Relaxed crystal structures

Sr3Y2P4 (I4/mmm), relaxed in r2SCAN:
{"group": "I4/mmm", "cell": {"a": 3.953, "c": 31.217}, "sites": [["Sr", "2a", 0, 0, 0], ["Sr", "4e", 0, 0, 0.1051], ["Y", "4e", 0, 0, 0.2923], ["P", "4e", 0, 0, 0.2024], ["P", "4e", 0, 0, 0.4353]]}

Sr3Y2P4 (R3), relaxed in r2SCAN:
{"group": "R3", "cell": {"a": 12.479, "c": 15.962}, "sites": [["Sr", "3a", 0, 0, 0.32], ["Sr", "3a", 0, 0, 0.574], ["Sr", "3a", 0, 0, 0.825], ["Sr", "9b", 0.1236, 0.7449, 0.3215], ["Y", "9b", 0.9548, 0.418, 0.2414], ["Y", "9b", 0.8054, 0.0778, 0.1518], ["Sr", "9b", 0.6212, 0.7451, 0.0692], ["P", "9b", 0.1772, 0.9618, 0.2184], ["P", "9b", 0.8345, 0.5504, 0.2835], ["P", "9b", 0.1688, 0.9409, 0.7171], ["P", "9b", 0.1723, 0.2221, 0.4738]]}

Sr3Y2P4 (Pnnm), relaxed in r2SCAN:
{"group": "Pnnm", "cell": {"a": 6.519, "b": 17.449, "c": 4.554}, "sites": [["Sr", "2c", 0.5, 0, 0.5], ["Sr", "4g", 0.265, 0.1944, 0.5], ["Y", "4g", 0.8471, 0.0892, 0], ["P", "4g", 0.2553, 0.0682, 0], ["P", "4g", 0.7604, 0.1714, 0.5]]}

Sr3Y2P4 (Immm), relaxed in r2SCAN:
{"group": "Immm", "cell": {"a": 4.246, "b": 5.86, "c": 21.646}, "sites": [["Sr", "2a", 0, 0, 0], ["Sr", "4i", 0, 0, 0.3784], ["Y", "4i", 0, 0, 0.1984], ["P", "4j", 0.5, 0, 0.1007], ["P", "4j", 0.5, 0, 0.2872]]}

Sr3Y2P4 (C2/c), relaxed in r2SCAN:
{"group": "C2/c", "cell": {"a": 13.248, "b": 10.605, "c": 7.914, "beta": 90.17}, "sites": [["Sr", "8f", 0.1189, 0.1236, 0.4733], ["Sr", "4e", 0, 0.3914, 0.25], ["Y", "8f", 0.3186, 0.1297, 0.105], ["P", "8f", 0.1156, 0.1607, 1.0737], ["P", "8f", 0.3587, 0.0901, 0.4374]]}

Sr3Y2P4 (Pnma), relaxed in r2SCAN:
{"group": "Pnma", "cell": {"a": 8.268, "b": 4.143, "c": 29.741}, "sites": [["Sr", "4c", 0.5794, 0.25, 0.0502], ["Sr", "4c", 0.3028, 0.75, 0.1533], ["Sr", "4c", 0.0592, 0.75, 0.0527], ["Y", "4c", 0.7994, 0.75, 0.1585], ["Y", "4c", 0.0516, 0.25, 0.2504], ["P", "4c", 0.7501, 0.75, -0.0013], ["P", "4c", 0.0294, 0.25, 0.1416], ["P", "4c", 0.5669, 0.25, 0.1535], ["P", "4c", 0.8027, 0.75, 0.249]]}

Sr3P2 (Pnma), relaxed in r2SCAN:
{"group": "Pnma", "cell": {"a": 8.009, "b": 4.442, "c": 16.963}, "sites": [["Sr", "4c", 0.0194, 0.25, 0.3947], ["Sr", "4c", 0.1416, 0.25, 0.783], ["Sr", "4c", 0.8692, 0.25, 0.9361], ["P", "4c", 0.1571, 0.25, 0.1992], ["P", "4c", 0.2672, 0.25, 0.955]]}

Sr3Y2P4 (Pmc21), relaxed in r2SCAN:
{"group": "Pmc2_1", "cell": {"a": 4.189, "b": 57.897, "c": 8.053}, "sites": [["Sr", "2b", 0.5, 0.0105, 0.358], ["P", "2a", 0, 0.0148, 0.6564], ["Sr", "2a", 0, 0.044, 0.0149], ["Sr", "2b", 0.5, 0.0547, 0.6243], ["P", "2b", 0.5, 0.0618, 0.2365], ["P", "2a", 0, 0.0874, 0.7621], ["Sr", "2a", 0, 0.0947, 0.3746], ["Sr", "2b", 0.5, 0.106, 0.9812], ["P", "2b", 0.5, 0.1348, 0.3452], ["Sr", "2a", 0, 0.1389, 0.6423], ["Sr", "2a", 0, 0.1597, 0.1445], ["P", "2b", 0.5, 0.1621, 0.8524], ["Sr", "2b", 0.5, 0.1954, 0.4662], ["Sr", "2a", 0, 0.2021, 0.878], ["P", "2a", 0, 0.2151, 0.2492], ["P", "2b", 0.5, 0.2333, 0.7359], ["Sr", "2b", 0.5, 0.2487, 0.0869], ["Sr", "2a", 0, 0.2533, 0.5415], ["P", "2a", 0, 0.2926, 0.0747], ["P", "2a", 0, 0.3046, 0.6051], ["Sr", "2b", 0.5, 0.3053, 0.3357], ["Y", "2b", 0.5, 0.3043, 0.8376], ["Y", "2a", 0, 0.3546, 0.0948], ["Y", "2a", 0, 0.3532, 0.5936], ["P", "2b", 0.5, 0.3551, 0.3399], ["P", "2b", 0.5, 0.3527, 0.8487], ["P", "2a", 0, 0.4024, 0.0927], ["P", "2a", 0, 0.4023, 0.5953], ["Y", "2b", 0.5, 0.403, 0.345], ["Y", "2b", 0.5, 0.4024, 0.8432], ["Y", "2a", 0, 0.4513, 0.0937], ["Y", "2a", 0, 0.4513, 0.5944], ["P", "2b", 0.5, 0.4514, 0.3437], ["P", "2b", 0.5, 0.4511, 0.8441], ["P", "2a", 0, 0.5, 0.094], ["Y", "2b", 0.5, 0.5001, 0.344]]}

Sr3Y2P4 (Cmcm), relaxed in r2SCAN:
{"group": "Cmcm", "cell": {"a": 4.12, "b": 13.763, "c": 18.133}, "sites": [["P", "4a", 0, 0, 0], ["P", "8f", 0, 0.256, 0.0969], ["P", "4c", 0, 0.5061, 0.25], ["Sr", "4c", 0, 0.1587, 0.25], ["Y", "8f", 0, 0.3603, 0.5365], ["Sr", "8f", 0, 0.0928, 0.6474]]}

Sr3Y2P4 (C2/m), relaxed in r2SCAN:
{"group": "C2/m", "cell": {"a": 13.656, "b": 4.171, "c": 69.999, "beta": 86.84}, "sites": [["P", "2a", 0, 0, 0], ["Sr", "4i", 0.6402, 0, 0.011], ["P", "4i", 0.2365, 0, 0.0382], ["Sr", "4i", 0.8927, 0, 0.0381], ["Sr", "4i", 0.6251, 0, 0.0655], ["P", "4i", 0.9785, 0, 0.0762], ["Sr", "4i", 0.3321, 0, 0.0871], ["P", "4i", 0.72, 0, 0.1141], ["Sr", "4i", 0.0636, 0, 0.1145], ["Sr", "4i", 0.3149, 0, 0.1416], ["P", "4i", 0.9554, 0, 0.1525], ["Sr", "4i", 0.5945, 0, 0.1642], ["P", "4i", 0.1914, 0, 0.191], ["Sr", "4i", 0.8477, 0, 0.1906], ["Sr", "4i", 0.5782, 0, 0.2189], ["P", "4i", 0.9311, 0, 0.2289], ["Sr", "4i", 0.2829, 0, 0.2381], ["P", "4i", 0.6677, 0, 0.2639], ["Sr", "4i", 0.0122, 0, 0.2675], ["Sr", "4i", 0.2552, 0, 0.2924], ["P", "4i", 0.8987, 0, 0.3063], ["Y", "4i", 0.5119, 0, 0.3207], ["P", "4i", 0.1478, 0, 0.3307], ["Y", "4i", 0.7804, 0, 0.3423], ["P", "4i", 0.4124, 0, 0.3554], ["Y", "4i", 0.0459, 0, 0.3675], ["P", "4i", 0.6785, 0, 0.379], ["Y", "4i", 0.3095, 0, 0.3914], ["P", "4i", 0.9422, 0, 0.4034], ["Y", "4i", 0.5747, 0, 0.4155], ["P", "4i", 0.2066, 0, 0.4276], ["Y", "4i", 0.839, 0, 0.4397], ["P", "4i", 0.4712, 0, 0.4517], ["Y", "4i", 0.1034, 0, 0.4638], ["P", "4i", 0.7356, 0, 0.4759], ["Y", "4i", 0.3678, 0, 0.4879], ["P", "2c", 0, 0, 0.5]]}

Sr3Y2P4 (C2/m), relaxed in r2SCAN:
{"group": "C2/m", "cell": {"a": 13.757, "b": 4.153, "c": 17.606, "beta": 91.73}, "sites": [["P", "2a", 0, 0, 0], ["Sr", "4i", 0.6466, 0, 0.0354], ["P", "4i", 0.2594, 0, 0.1407], ["Sr", "4i", 0.9138, 0, 0.1531], ["Sr", "4i", 0.6673, 0, 0.251], ["P", "4i", 0.0215, 0, 0.3068], ["Y", "4i", 0.4053, 0, 0.3627], ["P", "4i", 0.7695, 0, 0.4044], ["Y", "4i", 0.1348, 0, 0.4479], ["P", "2d", 0.5, 0, 0.5]]}

Sr3Y2P4 (C2/m), relaxed in r2SCAN:
{"group": "C2/m", "cell": {"a": 13.694, "b": 4.164, "c": 35.065, "beta": 92.55}, "sites": [["Sr", "4i", 0.0618, 0, 0.271], ["Sr", "4i", 0.1069, 0, 0.5757], ["Sr", "4i", 0.3063, 0, 0.2216], ["Sr", "4i", 0.3304, 0, 0.3297], ["Sr", "4i", 0.3602, 0, 0.5232], ["Sr", "4i", 0.3754, 0, 0.6323], ["Y", "4i", 0.1015, 0, 0.0718], ["Y", "4i", 0.1655, 0, 0.878], ["Y", "4i", 0.3663, 0, 0.024], ["Y", "4i", 0.4353, 0, 0.8349], ["P", "2a", 0, 0, 0], ["P", "2c", 0, 0, 0.5], ["P", "4i", 0.0218, 0, 0.6523], ["P", "4i", 0.0494, 0, 0.8064], ["P", "4i", 0.2012, 0, 0.145], ["P", "4i", 0.2369, 0, 0.4227], ["P", "4i", 0.2652, 0, 0.9513], ["P", "4i", 0.2832, 0, 0.7222], ["P", "4i", 0.4673, 0, 0.0957]]}
